Relaxed structures from a DFT study of Ni substituting for Al at the asymmetric 35.4° grain boundary (1 -4 1)/(-11 -4 5) (Σ27) in CsCl-type NiAl

They can include metastable forms and reference structures, such as a clean host or a free molecule. Learned potentials proposed many of the starting structures, and made any amorphous part.

A form of the boundary (Al123Ni155), relaxed in r2SCAN:
278
Lattice="9.498 0 -0.0037 -4.3173 10.99 0.0067 -0.0537 4.7233 31.4601" pbc="T T T"
Ni 5.575 1.84 0.01
Al 2.59 5.495 0
Al 4.37 9.135 0.069
Ni -2.942 8.087 0.603
Ni 3.006 0.84 0.682
Al 7.743 0.816 0.668
Al -0.011 4.481 0.678
Ni 4.72 4.497 0.702
Al 1.745 8.131 0.653
Ni 2.132 3.474 1.328
Al -0.817 7.093 1.313
Ni 3.88 7.097 1.349
Ni -3.883 10.834 1.315
Al 6.859 3.493 1.368
Al 0.831 10.796 1.366
Ni -0.508 2.493 2.041
Ni 1.303 6.081 2.015
Al 6.028 6.152 2.019
Al -1.789 9.761 2.015
Ni 2.985 9.771 2.048
Al 4.294 2.461 2.093
Ni 6.447 1.45 2.622
Ni 0.459 8.741 2.648
Ni 5.264 8.729 2.601
Al 1.676 1.488 2.659
Ni -1.31 5.053 2.718
Al 3.421 5.063 2.716
Ni -2.069 7.656 3.269
Al 2.609 7.706 3.33
Al 4.282 11.404 3.299
Al 0.855 4.091 3.39
Ni 5.597 4.144 3.366
Ni -0.545 11.465 3.418
Al 0.01 6.678 4.05
Ni 4.709 6.661 4.018
Ni -3.064 10.545 3.992
Ni 2.921 3.049 4.062
Al 1.706 10.538 4.084
Al 7.63 2.95 4.195
Ni 3.947 9.303 4.492
Ni 0.362 2.099 4.62
Al -0.851 9.35 4.561
Ni 5.142 2.118 4.657
Al 6.917 5.694 4.724
Ni 2.157 5.691 4.765
Al 6.064 8.36 5.096
Ni 1.296 8.345 5.268
Ni -0.429 4.595 5.374
Al 4.274 4.577 5.426
Al 2.435 1.297 5.747
Ni 0.208 11.087 5.926
Al 4.89 11.176 5.93
Ni -1.329 7.373 5.974
Ni 1.617 3.555 6.137
Ni 6.377 3.79 6.122
Al 3.47 7.358 6.06
Ni -2.236 10.03 6.303
Ni 2.692 10.159 6.278
Al 6.548 1.478 6.438
Ni 5.79 6.52 6.735
Al 0.867 6.425 6.785
Ni 8.825 2.539 7.021
Ni 4.166 2.608 7.027
Ni 4.939 9.029 7.074
Al -0.026 9.071 7.198
Ni 2.873 5.122 7.251
Al 7.834 5.058 7.364
Ni -3.464 11.229 7.967
Ni 1.335 11 8.096
Al 5.123 4.704 8.229
Al 2.629 8.955 8.213
Ni -1.087 11.489 8.231
Ni -2.239 9.01 8.317
Al 1.747 2.525 8.389
Ni 0.508 4.664 8.352
Ni -0.912 7.012 8.417
Ni 3.914 6.977 8.421
Ni 6.389 2.608 8.583
Al 3.651 11.521 8.589
Al 6.095 7.242 9.236
Ni 1.342 7.305 9.295
Ni 4.886 9.439 9.393
Ni -0.043 9.482 9.446
Ni 3.828 3.148 9.545
Al 8.575 3.102 9.542
Al 2.563 5.252 9.572
Ni 7.228 5.145 9.659
Al 0.59 12.007 10.031
Ni -3.99 12.076 10.111
Al -2.398 10.223 10.249
Ni 2.209 10.041 10.318
Al -0.077 5.741 10.536
Ni -1.442 7.884 10.614
Al 3.436 7.852 10.564
Ni 1.215 3.545 10.728
Ni 4.722 5.683 10.654
Al 5.931 3.541 10.821
Ni -1.71 12.486 10.941
Ni 2.954 12.499 10.97
Al 0.828 8.339 11.526
Al 4.313 10.453 11.45
Ni 5.623 8.341 11.638
Ni -0.423 10.458 11.636
Ni 2.095 6.181 11.783
Al 6.847 6.188 11.811
Al 3.371 3.981 11.875
Ni 8.142 4.059 11.909
Al -0.047 2.004 12.22
Ni 4.71 1.953 12.279
Ni -3.018 10.944 12.526
Al 1.751 10.914 12.535
Al -1.753 8.809 12.789
Ni 3.006 8.816 12.752
Ni -0.462 6.669 12.868
Al 4.273 6.668 12.905
Al 0.796 4.537 13.033
Ni 5.509 4.53 13.059
Ni 2.113 2.44 13.264
Al 6.866 2.459 13.298
Al -0.9 11.398 13.701
Ni 3.883 11.395 13.677
Ni 0.441 9.283 13.873
Al 5.169 9.294 13.876
Al 1.688 7.154 14.021
Ni 6.417 7.16 14.046
Ni 2.945 5.006 14.158
Al 7.705 5.03 14.183
Ni 8.999 2.939 14.429
Al 4.255 2.934 14.472
Al -3.472 11.854 14.77
Ni 1.301 11.861 14.764
Ni -2.172 9.751 15.032
Al 2.59 9.757 15.016
Al -0.888 7.623 15.151
Ni 3.85 7.631 15.176
Ni 0.363 5.492 15.283
Al 5.107 5.5 15.332
Al 1.675 3.394 15.545
Ni 6.429 3.415 15.535
Ni -1.315 12.313 15.923
Al 3.44 12.334 15.913
Al 0.008 10.227 16.125
Ni 4.752 10.236 16.175
Ni 1.265 8.097 16.282
Al 6.003 8.105 16.307
Al 2.525 5.97 16.442
Ni 7.287 5.976 16.426
Ni 3.814 3.866 16.694
Al 8.586 3.874 16.688
Ni -3.884 12.789 17.029
Al 0.86 12.794 16.986
Al -2.59 10.698 17.275
Ni 2.17 10.721 17.3
Ni -1.302 8.568 17.412
Al 3.427 8.574 17.437
Al -0.054 6.433 17.582
Ni 4.674 6.445 17.585
Ni 1.232 4.333 17.781
Al 6.015 4.329 17.757
Al -1.751 13.269 18.16
Ni 3.002 13.288 18.194
Ni -0.394 11.198 18.399
Al 4.319 11.19 18.425
Al 0.842 9.059 18.553
Ni 5.577 9.058 18.59
Ni 2.109 6.911 18.706
Al 6.868 6.918 18.669
Al 3.364 4.814 18.923
Ni 8.132 4.784 18.932
Al 5.161 13.724 19.238
Ni 0.405 13.774 19.179
Ni -3.027 11.669 19.549
Al -1.732 9.54 19.647
Al 1.744 11.747 19.583
Ni 3.019 9.546 19.675
Ni 5.538 5.27 19.822
Ni -0.509 7.387 19.819
Al 4.287 7.389 19.932
Al 0.802 5.275 20.008
Ni 2.161 3.229 20.488
Ni 6.825 3.241 20.517
Al -0.816 12.187 20.637
Ni 3.899 12.183 20.73
Ni 6.557 7.844 20.844
Ni 0.392 10.045 20.804
Al 1.679 7.875 20.894
Al 5.192 9.986 20.922
Ni 2.905 5.687 21.14
Al 7.513 5.505 21.209
Ni 9.105 3.651 21.347
Al 4.525 3.72 21.427
Ni -2.113 10.583 21.799
Al 2.552 10.475 21.886
Al -3.46 12.625 21.916
Ni 1.287 12.58 21.913
Ni 5.158 6.246 22.012
Ni 0.229 6.289 22.065
Ni 3.773 8.423 22.163
Al -0.981 8.485 22.222
Al 1.464 4.206 22.869
Ni -1.274 13.12 22.875
Ni 6.026 8.716 23.041
Ni 1.201 8.751 23.037
Ni 7.354 6.717 23.141
Ni 4.607 11.063 23.106
Al 3.368 13.202 23.069
Ni 6.202 4.239 23.227
Al 2.486 6.773 23.245
Al -0.008 11.024 23.229
Ni 3.779 4.727 23.362
Ni 8.579 4.499 23.491
Al -2.719 10.67 24.094
Ni 2.242 10.605 24.207
Al 5.141 6.657 24.26
Ni 0.176 6.699 24.384
Ni 0.949 13.12 24.431
Ni -3.711 13.189 24.437
Ni -0.675 9.207 24.723
Al 4.248 9.303 24.673
Al -1.433 14.25 25.02
Ni 2.423 5.569 25.18
Ni 7.351 5.698 25.155
Ni -1.262 11.938 25.336
Ni 3.498 12.173 25.321
Al 1.645 8.37 25.398
Al 0.225 4.552 25.528
Ni 4.907 4.641 25.532
Ni 6.444 8.355 25.484
Al 2.68 14.431 25.711
Al 0.841 11.151 26.032
Ni 5.544 11.133 26.084
Ni 3.819 7.383 26.19
Al -0.949 7.367 26.362
Al -1.802 10.033 26.734
Ni 2.958 10.037 26.693
Ni -0.027 13.61 26.801
Ni 4.753 13.628 26.838
Al 5.965 6.378 26.897
Ni 1.168 6.425 26.966
Al -2.515 12.778 27.263
Al 3.409 5.19 27.374
Al 5.105 9.049 27.408
Ni 0.406 9.066 27.44
Ni 2.194 12.679 27.396
Ni 8.179 5.183 27.466
Ni 5.66 4.262 28.04
Al 2.506 8.021 28.128
Ni -0.482 11.583 28.092
Al 4.26 11.637 28.068
Al 0.833 4.324 28.159
Ni 7.183 8.071 28.188
Al 1.694 10.664 28.742
Ni 6.425 10.674 28.74
Ni 4.656 6.987 28.81
Al 3.439 14.24 28.799
Ni -1.332 14.277 28.836
Ni -0.149 6.999 28.857
Ni 2.129 5.956 29.41
Al 6.904 5.967 29.443
Al -0.913 9.575 29.439
Ni 3.812 9.646 29.443
Ni 5.622 13.234 29.417
Al 0.821 13.267 29.364
Al 4.284 4.932 30.092
Ni 8.998 4.894 30.142
Ni 1.235 8.631 30.109
Al 5.932 8.634 30.145
Al -1.745 12.235 30.09
Ni 2.983 12.254 30.13
Al 3.37 7.597 30.805
Ni 0.394 11.231 30.756
Al 5.126 11.247 30.78
Al -2.628 14.911 30.79
Ni 2.109 14.888 30.776
Ni 8.057 7.64 30.855
Al 0.745 6.593 31.389
Ni -0.46 13.888 31.448
Ni -2.212 10.218 31.46

A form of the boundary (Al123Ni155), relaxed in r2SCAN:
278
Lattice="9.498 0 0.0069 -4.3173 10.99 0.0037 -0.2691 5.8524 31.4243" pbc="T T T"
Ni -2.159 5.495 0
Al 0.812 1.867 0.129
Ni 5.522 1.913 0.107
Ni -2.954 8.076 0.6
Al 1.793 8.089 0.607
Al 7.724 0.836 0.718
Ni 2.954 0.871 0.734
Al -0.037 4.51 0.719
Ni 4.702 4.508 0.716
Al -0.822 7.079 1.318
Ni 3.933 7.082 1.302
Ni -3.861 10.78 1.313
Al 0.896 10.788 1.284
Ni 2.118 3.548 1.395
Al 6.836 3.513 1.417
Al -1.649 9.731 1.87
Ni 3.104 9.72 1.888
Ni -0.582 2.536 2
Ni 1.311 6.058 2.036
Al 6.058 6.082 2.021
Al 4.181 2.49 2.133
Ni 0.515 8.698 2.554
Al 5.249 8.718 2.552
Ni 6.375 1.536 2.769
Ni 1.587 1.561 2.842
Ni -1.333 5.105 2.806
Al 3.484 5.149 2.793
Ni -0.479 11.404 3.211
Ni -2.146 7.691 3.274
Al 2.604 7.685 3.323
Al 4.394 11.512 3.339
Ni 5.544 4.086 3.402
Al 0.811 3.938 3.455
Ni -2.874 10.268 3.775
Al 1.799 10.347 3.847
Al 0.07 6.747 4.042
Ni 4.89 6.827 4.037
Al 7.818 3.088 4.196
Ni 3.029 3.212 4.172
Ni 3.931 9.328 4.411
Al -0.754 9.327 4.498
Ni 2.072 5.588 4.682
Al 6.773 5.467 4.924
Al 2.373 1.138 5.17
Ni 7.102 1.112 5.252
Al 5.122 2.585 5.378
Ni -0.454 4.907 5.436
Ni 1.327 8.418 5.399
Ni 4.347 4.884 5.528
Al 5.951 8.692 5.528
Ni 0.444 11.187 5.529
Ni 5.288 11.175 5.518
Ni 0.509 2.663 5.599
Ni -1.548 7.358 5.692
Al 3.419 7.276 5.895
Al 2.972 10.028 6.438
Ni -1.727 10.14 6.42
Ni 7.198 3.501 6.646
Al 2.473 3.802 6.643
Ni 5.647 6.567 6.665
Ni 1.155 6.087 6.855
Ni 3.629 1.428 7.244
Al 8.538 1.426 7.161
Al -0.22 8.166 7.402
Ni 0.733 10.263 7.593
Ni 5.546 10.29 7.625
Ni -1.464 6.014 7.711
Ni 4.739 3.836 7.757
Al -0.089 4.032 7.755
Ni 3.517 6.008 7.829
Ni 2.17 8.169 7.8
Ni -2.587 8.283 7.792
Al 5.964 1.672 7.903
Ni 1.249 1.877 8.084
Al 4.389 8.425 8.505
Al -1.653 10.557 8.684
Ni 3.016 10.671 8.668
Al 6.781 4.389 8.931
Ni 1.935 4.568 9.023
Ni 5.735 6.509 9.024
Ni 0.656 6.704 9.079
Ni 8.066 2.363 9.286
Al 3.302 2.51 9.284
Al 5.11 11.328 9.646
Ni 0.362 11.464 9.637
Al 1.315 9.169 9.785
Al -1.625 7.275 9.89
Ni 6.261 9.184 9.93
Ni 2.89 7.123 10.022
Ni -0.62 4.909 10.116
Al 4.183 4.991 10.052
Al 0.741 2.89 10.345
Ni 5.497 2.865 10.338
Ni -2.246 11.839 10.68
Al 2.495 11.777 10.719
Ni 3.769 9.625 10.914
Ni -0.959 9.673 10.89
Al 5.051 7.513 11.128
Ni 6.388 5.417 11.252
Al 1.538 5.507 11.254
Ni 0.315 7.599 11.324
Al 7.642 3.343 11.519
Ni 2.873 3.424 11.507
Al -0.123 12.256 11.796
Ni 4.654 12.282 11.822
Al 5.976 10.174 12.044
Ni 1.205 10.169 12.052
Ni -2.277 8.045 12.214
Al 2.483 8.049 12.257
Al -1.013 5.926 12.415
Ni 3.731 5.897 12.386
Al 5.055 3.835 12.603
Ni 0.294 3.852 12.63
Ni 2.035 12.736 12.923
Al -2.701 12.769 12.906
Al 3.348 10.633 13.15
Ni -1.402 10.685 13.152
Ni 4.649 8.538 13.348
Al -0.152 8.59 13.386
Al 5.914 6.412 13.524
Ni 1.133 6.426 13.577
Ni 7.19 4.312 13.746
Al 2.443 4.327 13.769
Ni -0.545 13.229 14.015
Al 4.191 13.219 14.036
Al 0.755 11.126 14.296
Ni 5.508 11.136 14.268
Ni 2.04 9.014 14.505
Al 6.796 9.02 14.482
Ni -1.442 6.901 14.677
Al 3.325 6.894 14.664
Al -0.15 4.791 14.898
Ni 4.611 4.79 14.86
Ni -3.143 13.688 15.149
Al 1.603 13.685 15.158
Al -1.829 11.6 15.397
Ni 2.929 11.583 15.429
Ni -0.554 9.495 15.642
Al 4.214 9.481 15.602
Al 0.721 7.381 15.818
Ni 5.488 7.367 15.779
Ni 2.005 5.278 15.992
Al 6.764 5.262 16.023
Al 3.332 3.176 16.262
Ni 8.077 3.174 16.272
Al 5.084 12.071 16.523
Ni 0.323 12.072 16.561
Ni 6.377 9.96 16.744
Al 1.61 9.968 16.757
Al -1.861 7.842 16.939
Ni 2.895 7.848 16.916
Al 4.179 5.735 17.125
Ni -0.573 5.726 17.153
Al 0.743 3.642 17.385
Ni 5.48 3.633 17.406
Ni -2.255 12.549 17.674
Al 2.491 12.535 17.652
Ni 3.802 10.435 17.844
Al -0.979 10.45 17.897
Al 5.087 8.272 18.035
Ni 0.285 8.323 18.073
Al 1.586 6.229 18.271
Ni 6.337 6.177 18.269
Ni 2.9 4.125 18.497
Al 7.635 4.093 18.515
Al -0.12 13.027 18.818
Ni 4.641 13.01 18.791
Al 5.947 10.936 19.006
Ni 1.203 10.965 19.035
Al 2.451 8.813 19.164
Ni 7.212 8.817 19.207
Al -1.042 6.688 19.376
Ni 3.729 6.693 19.369
Ni 0.28 4.58 19.599
Al 5.057 4.606 19.625
Ni 2.062 13.438 19.913
Al -2.707 13.519 19.902
Ni 4.619 9.263 20.097
Ni -1.453 11.445 20.169
Al 3.397 11.355 20.167
Al -0.117 9.348 20.292
Ni 1.165 7.236 20.507
Ni 5.894 7.188 20.531
Ni 7.181 5.022 20.741
Al 2.44 5.085 20.701
Ni -0.563 13.996 21.083
Al 4.193 13.972 21.076
Ni 5.554 11.953 21.304
Ni 2.045 9.739 21.399
Al 0.751 11.87 21.369
Ni -1.327 7.678 21.491
Al 6.56 9.587 21.531
Al 3.619 7.693 21.636
Ni 4.573 5.398 21.784
Al -0.176 5.534 21.775
Al 1.632 14.352 22.137
Ni -3.132 14.499 22.135
Ni 4.279 10.158 22.342
Ni -0.801 10.353 22.397
Ni 3 12.294 22.398
Al -1.847 12.473 22.49
Al 6.588 6.305 22.737
Ni 1.918 6.191 22.753
Al 0.545 8.436 22.916
Ni 3.685 14.985 23.337
Al -1.029 15.19 23.518
Ni 7.522 8.578 23.629
Ni 2.764 8.693 23.621
Ni 1.417 10.854 23.592
Ni 6.398 10.847 23.71
Al 5.024 12.83 23.666
Ni 0.196 13.026 23.664
Ni -0.612 6.572 23.795
Ni 4.201 6.599 23.828
Al 5.155 8.696 24.019
Ni 1.305 15.433 24.177
Al -3.603 15.436 24.26
Ni 3.779 10.775 24.566
Ni -0.713 10.294 24.756
Al 2.461 13.06 24.778
Ni -2.264 13.361 24.775
Ni 6.661 6.722 25.001
Al 1.962 6.834 24.983
Al 1.515 9.585 25.526
Ni 6.483 9.503 25.728
Ni 4.425 14.199 25.822
Ni -0.353 5.687 25.903
Ni 4.49 5.675 25.892
Al -1.017 8.17 25.893
Ni 0.588 11.978 25.893
Ni 3.607 8.444 26.022
Ni 5.389 11.955 25.985
Al -0.188 14.277 26.043
Ni -2.168 15.75 26.169
Al 2.562 15.723 26.251
Al -1.838 11.394 26.497
Ni 2.862 11.274 26.739
Al 5.688 7.534 26.923
Ni 1.003 7.534 27.01
Ni 1.905 13.65 27.249
Al -2.883 13.774 27.225
Ni 0.044 10.035 27.384
Al 4.864 10.114 27.379
Al 3.135 6.515 27.574
Ni 7.809 6.594 27.646
Ni -0.609 12.776 28.018
Al 4.124 12.923 27.966
Al 0.541 5.35 28.082
Al 2.33 9.177 28.098
Ni 7.08 9.171 28.147
Ni 5.413 5.458 28.21
Al 1.45 11.713 28.627
Ni 6.267 11.757 28.615
Ni 3.347 15.301 28.579
Ni -1.44 15.326 28.652
Al -0.315 8.144 28.869
Ni 4.42 8.164 28.867
Al 0.753 14.371 29.288
Al -1.124 10.78 29.4
Ni 3.624 10.804 29.384
Ni 5.516 14.326 29.421
Ni 1.83 7.142 29.533
Al 6.584 7.131 29.551
Al -1.902 13.348 30.004
Ni 2.816 13.314 30.026
Al 4.039 6.074 30.137
Ni 8.795 6.082 30.107
Ni 1.001 9.78 30.119
Al 5.757 9.782 30.103
Ni 0.232 12.354 30.705
Al 4.971 12.351 30.701
Al -2.79 16.025 30.703
Ni 1.98 15.991 30.687
Al 3.141 8.772 30.814
Ni 7.888 8.786 30.821
Ni -0.588 14.949 31.314
Al 4.122 14.995 31.291
Al 2.321 11.347 31.424

A form of the boundary (Al123Ni155), relaxed in r2SCAN:
278
Lattice="9.498 0 -0.0013 -4.3173 10.99 0.0064 -0.1641 4.6952 31.4226" pbc="T T T"
Al 0.837 1.844 0.018
Ni 5.585 1.846 0.015
Al 2.59 5.495 0
Ni 3.001 0.83 0.691
Al 7.771 0.805 0.721
Al -0.022 4.471 0.696
Ni 4.73 4.491 0.672
Ni -2.984 8.121 0.654
Al 1.751 8.138 0.651
Al -0.83 7.103 1.341
Ni 3.908 7.101 1.314
Ni -3.891 10.786 1.337
Ni 2.144 3.47 1.352
Al 6.88 3.493 1.354
Al 0.85 10.8 1.357
Ni 1.3 6.081 2.011
Al 6.061 6.095 2.003
Ni 3.023 9.747 2.025
Al -1.704 9.773 1.999
Ni -0.498 2.486 2.053
Al 4.29 2.454 2.088
Ni 6.419 1.501 2.597
Al 5.218 8.761 2.628
Al 1.637 1.435 2.687
Ni -1.302 5.05 2.744
Al 3.446 5.072 2.707
Ni 0.492 8.754 2.657
Ni -2.104 7.69 3.301
Al 2.615 7.665 3.308
Al 0.853 4.102 3.383
Ni 5.622 4.131 3.388
Ni -0.529 11.428 3.413
Ni 4.214 11.45 3.406
Ni 2.908 3.055 4.005
Ni 4.771 6.667 3.992
Ni -3.043 10.437 3.955
Al 0.033 6.699 4.071
Al 1.812 10.596 4.055
Al 7.674 2.865 4.205
Ni 3.952 9.224 4.539
Ni 0.426 2.13 4.631
Al -0.776 9.302 4.626
Ni 5.107 2.106 4.652
Al 6.926 5.691 4.745
Ni 2.16 5.676 4.775
Al 6.104 8.341 5.242
Ni 1.459 8.376 5.231
Al 4.247 4.519 5.422
Ni -0.405 4.612 5.385
Al 2.502 1.326 5.71
Al 4.897 11.187 5.797
Ni 0.241 11.064 5.903
Ni -1.332 7.319 5.986
Al 3.551 7.279 6.043
Ni 1.647 3.547 6.133
Ni 6.367 3.787 6.089
Ni -2.186 10.097 6.288
Ni 2.71 10.259 6.265
Al 6.514 1.518 6.441
Al 0.887 6.554 6.827
Ni 5.876 6.534 6.859
Ni 8.819 2.534 7.001
Ni 4.181 2.581 7.065
Ni 0.052 8.978 7.108
Ni 4.83 9.087 7.057
Ni 2.861 5.139 7.238
Al 7.836 4.981 7.37
Ni -3.522 11.232 7.911
Al 2.471 8.897 8.074
Ni 1.267 11.021 8.061
Al 5.081 4.704 8.226
Ni -1.145 11.476 8.244
Ni 0.523 4.662 8.288
Ni -2.264 9.007 8.251
Al 1.699 2.502 8.381
Ni -0.992 6.981 8.389
Ni 3.884 6.997 8.42
Al 3.598 11.492 8.541
Ni 6.363 2.619 8.578
Ni 1.266 7.305 9.322
Al 6.053 7.295 9.291
Al -0.102 9.43 9.321
Ni 4.786 9.433 9.359
Al 8.537 3.123 9.52
Ni 3.764 3.161 9.532
Ni 7.148 5.167 9.633
Al 2.522 5.257 9.556
Al 0.574 12.072 10.001
Ni -4.071 12.08 10.068
Al -2.567 10.192 10.234
Ni 2.121 10.005 10.27
Al -0.136 5.714 10.506
Al 3.37 7.857 10.545
Ni -1.433 7.911 10.614
Ni 1.172 3.537 10.707
Ni 4.665 5.691 10.65
Al 5.884 3.552 10.813
Ni -1.767 12.457 10.9
Ni 2.901 12.49 10.94
Al 4.247 10.449 11.426
Ni -0.468 10.4 11.522
Al 0.813 8.295 11.601
Ni 5.571 8.344 11.623
Ni 2.052 6.156 11.764
Al 6.797 6.188 11.799
Al 3.322 3.968 11.861
Ni 8.088 4.06 11.889
Al -0.1 1.996 12.193
Ni 4.654 1.935 12.252
Ni -3.074 10.938 12.507
Al 1.69 10.901 12.501
Ni 2.964 8.817 12.745
Al -1.805 8.804 12.775
Ni -0.518 6.647 12.858
Al 4.22 6.663 12.892
Al 0.746 4.52 13.015
Ni 5.456 4.522 13.045
Ni 2.065 2.419 13.239
Al 6.81 2.449 13.279
Al -0.947 11.375 13.644
Ni 3.823 11.385 13.655
Ni 0.384 9.279 13.863
Al 5.119 9.29 13.862
Al 1.641 7.135 14.013
Ni 6.365 7.154 14.029
Ni 2.897 4.989 14.142
Al 7.649 5.016 14.169
Ni 8.944 2.925 14.411
Al 4.206 2.918 14.451
Al -3.524 11.843 14.748
Ni 1.243 11.847 14.739
Ni -2.216 9.742 15.007
Al 2.537 9.748 14.998
Al -0.942 7.606 15.134
Ni 3.801 7.619 15.16
Ni 0.311 5.472 15.265
Al 5.057 5.486 15.313
Al 1.626 3.378 15.525
Ni 6.375 3.404 15.532
Ni -1.363 12.298 15.888
Al 3.386 12.324 15.895
Al -0.045 10.216 16.107
Ni 4.702 10.23 16.155
Ni 1.211 8.083 16.26
Al 5.954 8.096 16.286
Al 2.475 5.954 16.422
Ni 7.228 5.959 16.414
Ni 3.769 3.854 16.681
Al 8.536 3.859 16.672
Ni -3.932 12.777 17.009
Al 0.807 12.784 16.969
Al -2.637 10.686 17.251
Ni 2.115 10.713 17.278
Ni -1.353 8.548 17.391
Al 3.371 8.567 17.407
Al -0.107 6.412 17.558
Ni 4.628 6.423 17.557
Ni 1.19 4.317 17.765
Al 5.959 4.326 17.776
Al -1.798 13.253 18.141
Ni 2.947 13.283 18.181
Ni -0.444 11.18 18.375
Al 4.267 11.181 18.405
Al 0.792 9.039 18.528
Al 6.817 6.898 18.645
Ni 5.531 9.055 18.562
Ni 2.048 6.885 18.675
Al 3.322 4.801 18.919
Ni 8.087 4.764 18.913
Al 5.112 13.706 19.227
Ni 0.358 13.766 19.168
Ni -3.076 11.642 19.531
Al -1.784 9.514 19.621
Al 1.69 11.734 19.559
Ni 2.96 9.546 19.656
Ni -0.558 7.358 19.797
Al 4.199 7.407 19.819
Ni 5.48 5.302 19.899
Al 0.765 5.253 19.994
Ni 2.111 3.212 20.48
Ni 6.779 3.245 20.52
Al -0.871 12.15 20.607
Ni 3.841 12.165 20.713
Ni 6.445 7.791 20.807
Ni 0.348 10.011 20.77
Al 1.642 7.845 20.875
Al 5.148 9.988 20.914
Ni 2.891 5.697 21.15
Al 7.579 5.51 21.186
Al 4.439 3.63 21.419
Ni 9.083 3.621 21.352
Ni -2.135 10.535 21.788
Al 2.49 10.445 21.865
Ni 1.249 12.541 21.888
Al -3.524 12.579 21.9
Ni 0.227 6.269 22.061
Al 5.114 6.271 22.099
Al -1.04 8.407 22.129
Ni 3.746 8.396 22.098
Ni -1.351 13.083 22.843
Al 1.415 4.21 22.879
Ni 1.129 8.705 23
Ni 6.004 8.721 23.031
Al 3.314 13.199 23.039
Ni 4.489 11.04 23.132
Ni 6.157 4.226 23.176
Ni 7.276 6.695 23.169
Al -0.069 10.998 23.194
Al 2.541 6.805 23.346
Ni 3.745 4.681 23.359
Ni 8.534 4.47 23.509
Al -2.824 10.721 24.05
Ni 2.151 10.563 24.182
Ni 4.96 6.724 24.312
Ni 0.182 6.615 24.363
Ni 0.832 13.121 24.355
Ni -3.806 13.168 24.419
Al 4.125 9.148 24.593
Ni -0.864 9.168 24.561
Al -1.502 14.184 24.979
Ni 7.199 5.605 25.132
Ni 2.302 5.443 25.155
Ni -1.354 11.915 25.331
Ni 3.365 12.155 25.288
Al 1.461 8.423 25.377
Ni 6.344 8.383 25.434
Ni 4.771 4.638 25.517
Al 0.115 4.515 25.623
Al 2.511 14.376 25.71
Ni 5.417 11.09 26.035
Al 0.765 11.183 25.998
Ni 3.553 7.326 26.189
Al -1.092 7.361 26.178
Ni 2.852 10.026 26.645
Al -1.914 10.011 26.675
Al 5.788 6.4 26.794
Ni -0.095 13.596 26.768
Ni 4.587 13.572 26.789
Ni 1.06 6.478 26.881
Al -2.662 12.837 27.215
Al 4.979 9.003 27.349
Al 3.2 5.106 27.365
Ni 0.241 9.035 27.428
Ni 2.104 12.647 27.415
Ni 8.056 5.265 27.465
Ni 0.798 4.252 28.014
Ni 5.542 4.274 28.007
Ni -0.61 11.571 28.032
Al 4.16 11.6 28.037
Al 2.398 8.037 28.112
Ni 7.116 8.012 28.119
Al 1.567 10.63 28.713
Ni 6.314 10.652 28.676
Al 3.375 14.267 28.733
Al -0.206 6.94 28.792
Ni 4.521 6.948 28.763
Ni -1.407 14.201 28.823
Al 0.722 13.248 29.332
Al 6.716 5.929 29.421
Ni 1.99 5.955 29.395
Al -1.049 9.607 29.417
Ni 3.713 9.621 29.409
Ni 5.511 13.216 29.367
Al 4.162 4.902 30.063
Ni 8.903 4.916 30.083
Ni 1.105 8.601 30.106
Al 5.842 8.599 30.079
Al -1.868 12.209 30.066
Ni 2.869 12.232 30.068
Ni 0.283 11.211 30.748
Al 5.034 11.231 30.724
Al -2.759 14.897 30.699
Ni 2.011 14.872 30.729
Al 3.261 7.564 30.769
Ni 7.997 7.58 30.766
Ni -2.323 10.19 31.423
Ni -0.573 13.856 31.405
Al 4.175 13.858 31.403
